Relaxed structures: BaPd2PSb

One point defect at a time was put into BaPd2PSb: Pd vacancy (next to 4 Sb); Ba vacancy. The perfect cell has 30 atoms. Its lattice was held, and the atoms relaxed.

BaPd2PSb (I4/mmm), relaxed in r2SCAN:
{"group": "I4/mmm", "cell": {"a": 4.59, "c": 21.118}, "sites": [["Ba", "4e", 0, 0, 0.1332], ["P", "4d", 0, 0.5, 0.25], ["Pd", "4c", 0, 0.5, 0], ["Pd", "4e", 0, 0, 0.2931], ["Sb", "4e", 0, 0, 0.4288]]}

BaPd2PSb (I4/mmm), relaxed in PBEsol:
{"group": "I4/mmm", "cell": {"a": 4.519, "c": 20.864}, "sites": [["Ba", "4e", 0, 0, 0.1335], ["P", "4d", 0, 0.5, 0.25], ["Pd", "4c", 0, 0.5, 0], ["Pd", "4e", 0, 0, 0.2951], ["Sb", "4e", 0, 0, 0.4275]]}

A neutral Pd vacancy (next to 4 Sb) in BaPd2PSb (I4/mmm), 30-atom cell, relaxed in r2SCAN:
{"group": "C2/m", "cell": {"a": 6.491, "b": 21.118, "c": 10.263, "beta": 108.43}, "sites": [["Ba", "4g", 0, 0.3668, 0], ["Ba", "8j", 0.1733, 0.1324, 0.3353], ["P", "4h", 0, 0.249, 0.5], ["P", "8j", 0.1659, 0.2496, 0.8342], ["Pd", "2c", 0, 0, 0.5], ["Pd", "4g", 0, 0.2066, 0], ["Pd", "4i", 0.1602, 0, 0.8373], ["Pd", "4i", 0.1632, 0.5, 0.8345], ["Pd", "8j", 0.1664, 0.2927, 0.3328], ["Sb", "4g", 0, 0.072, 0], ["Sb", "8j", 0.174, 0.4301, 0.3283]]}

A neutral Pd vacancy (next to 4 Sb) in BaPd2PSb (I4/mmm), 30-atom cell, relaxed in PBEsol:
{"group": "C2/m", "cell": {"a": 6.391, "b": 20.864, "c": 10.106, "beta": 108.44}, "sites": [["Ba", "4h", 0, 0.1336, 0.5], ["Ba", "8j", 0.1628, 0.367, 0.8349], ["P", "4g", 0, 0.2487, 0], ["P", "8j", 0.1676, 0.2497, 0.3337], ["Pd", "2a", 0, 0, 0], ["Pd", "4h", 0, 0.2951, 0.5], ["Pd", "4i", 0.1715, 0, 0.3398], ["Pd", "4i", 0.1816, 0.5, 0.3399], ["Pd", "8j", 0.1673, 0.205, 0.8331], ["Sb", "4h", 0, 0.4268, 0.5], ["Sb", "8j", 0.1566, 0.0714, 0.8296]]}

A neutral Ba vacancy in BaPd2PSb (I4/mmm), 30-atom cell, relaxed in r2SCAN:
{"group": "Fmm2", "cell": {"a": 6.491, "b": 19.473, "c": 21.118}, "sites": [["Ba", "4a", 0, 0, 0.7994], ["Ba", "8c", 0, 0.1665, 0.3008], ["Ba", "8c", 0, 0.1669, 0.0328], ["P", "8b", 0.25, 0.25, 0.4166], ["P", "16e", 0.2496, 0.0824, 0.9184], ["Pd", "4a", 0, 0, 0.3775], ["Pd", "4a", 0, 0, 0.9605], ["Pd", "8b", 0.25, 0.25, 0.164], ["Pd", "8c", 0, 0.1653, 0.873], ["Pd", "8c", 0, 0.1654, 0.4597], ["Pd", "16e", 0.2283, 0.09, 0.1671], ["Sb", "4a", 0, 0, 0.095], ["Sb", "4a", 0, 0, 0.2377], ["Sb", "8c", 0, 0.1597, 0.5942], ["Sb", "8c", 0, 0.1673, 0.7363]]}

A neutral Ba vacancy in BaPd2PSb (I4/mmm), 30-atom cell, relaxed in PBEsol:
{"group": "Fmm2", "cell": {"a": 6.391, "b": 19.174, "c": 20.864}, "sites": [["Ba", "4a", 0, 0, 0.2003], ["Ba", "8c", 0, 0.1667, 0.6989], ["Ba", "8c", 0, 0.1673, 0.9675], ["P", "8b", 0.25, 0.25, 0.0834], ["P", "16e", 0.25, 0.0823, 0.0817], ["Pd", "4a", 0, 0, 0.0378], ["Pd", "4a", 0, 0, 0.6257], ["Pd", "8b", 0.25, 0.25, 0.336], ["Pd", "8c", 0, 0.1654, 0.1289], ["Pd", "8c", 0, 0.1654, 0.5386], ["Pd", "16e", 0.2282, 0.0902, 0.8326], ["Sb", "4a", 0, 0, 0.7607], ["Sb", "4a", 0, 0, 0.9062], ["Sb", "8c", 0, 0.1595, 0.4071], ["Sb", "8c", 0, 0.1672, 0.2621]]}
